Relaxed structures: R-3m KNdTe2(10-14) on R-3m KErTe2(10-14)

1 cell of KNdTe2(10-14) on 1 of KErTe2(10-14), with [1-210] along [1-210]; the film is strained by −1.1% and −3.6% in the plane and +1.0% along its normal. The learned potential PET-MAD placed the film on the substrate, for up to three pairs of terminations. DFT then relaxed up to 6 Å on each side of the interface, with the rest of the substrate held and the rest of the film rigid, and the same atoms of each slab alone.

The interface (6 Er, 13 K, 7 Nd and 26 Te atoms), relaxed in r2SCAN+rVV10:
52
Lattice="4.4285 0 0 0 9.585 0 0 0 53.76" pbc="T T F"
Te 0.001 1.958 6.644
K 2.218 8.835 6.781
Te 4.427 6.11 7.038
Er 2.213 3.94 7.159
K 0 1.347 10.123
Te 2.212 4.013 10.132
Er 4.425 6.192 10.144
Te 2.212 8.303 10.31
Te 0 6.12 13.262
K 2.214 3.447 13.437
Er 2.214 8.239 13.437
Te 0 0.774 13.611
Te 2.214 8.166 16.506
Er 0 0.7 16.681
K 0 5.493 16.681
Te 2.214 2.82 16.855
Te 0.002 0.667 19.755
Er 2.217 2.784 19.935
K 2.217 7.575 19.913
Te 0.003 4.898 20.109
Te 2.219 2.763 23.017
K 0.006 0.096 23.186
Er 0.005 4.874 23.183
Te 2.22 6.995 23.306
Te 0.008 4.8 26.279
K 2.223 2.241 26.491
Nd 2.223 7.019 26.485
Te 0.009 9.252 26.64
Te 2.224 6.987 29.682
K 0.01 4.426 29.828
Nd 0.01 9.211 29.834
Te 2.224 1.857 29.993
Te 0.012 9.111 33.011
Nd 2.223 1.806 33.185
K 2.223 6.602 33.186
Te 0.006 4.09 33.361
Te 2.226 1.679 36.376
Nd 0.009 3.959 36.55
K 0.008 8.755 36.551
Te 2.22 6.244 36.726
Te 0.012 3.832 39.74
K 2.223 1.323 39.916
Nd 2.223 6.112 39.914
Te 0.006 8.397 40.09
Te 2.221 6.119 43.181
K 0.007 3.594 43.347
Nd 0.008 8.361 43.333
Te 2.218 1.057 43.371
Nd 2.222 1.161 46.516
Te 0.011 8.457 46.597
K 2.225 5.841 46.745
Te 0.008 3.275 46.973

The strained slab of R-3m KNdTe2(10-14) alone (7 K, 7 Nd and 14 Te atoms), relaxed in r2SCAN+rVV10:
28
Lattice="4.4285 0 0 0 9.585 0 0 0 34.56" pbc="T T F"
Te 0.013 4.906 6.96
K 2.227 2.287 7.064
Te 0.013 9.236 7.334
Nd 2.227 6.989 7.459
K 0.011 4.497 10.507
Te 2.226 7.082 10.518
Nd 0.012 9.343 10.532
Te 2.226 1.958 10.693
Te 0.013 9.251 13.733
Nd 2.224 1.946 13.907
K 2.224 6.742 13.908
Te 0.007 4.231 14.083
Te 2.227 1.819 17.098
Nd 0.01 4.099 17.272
K 0.01 8.895 17.273
Te 2.222 6.384 17.448
Te 0.013 3.972 20.463
K 2.224 1.463 20.638
Nd 2.224 6.252 20.637
Te 0.007 8.537 20.813
Te 2.222 6.259 23.903
Te 2.22 1.197 24.093
K 0.008 3.734 24.069
Nd 0.009 8.501 24.056
Nd 2.224 1.301 27.238
Te 0.012 8.597 27.319
K 2.227 5.981 27.468
Te 0.009 3.415 27.695
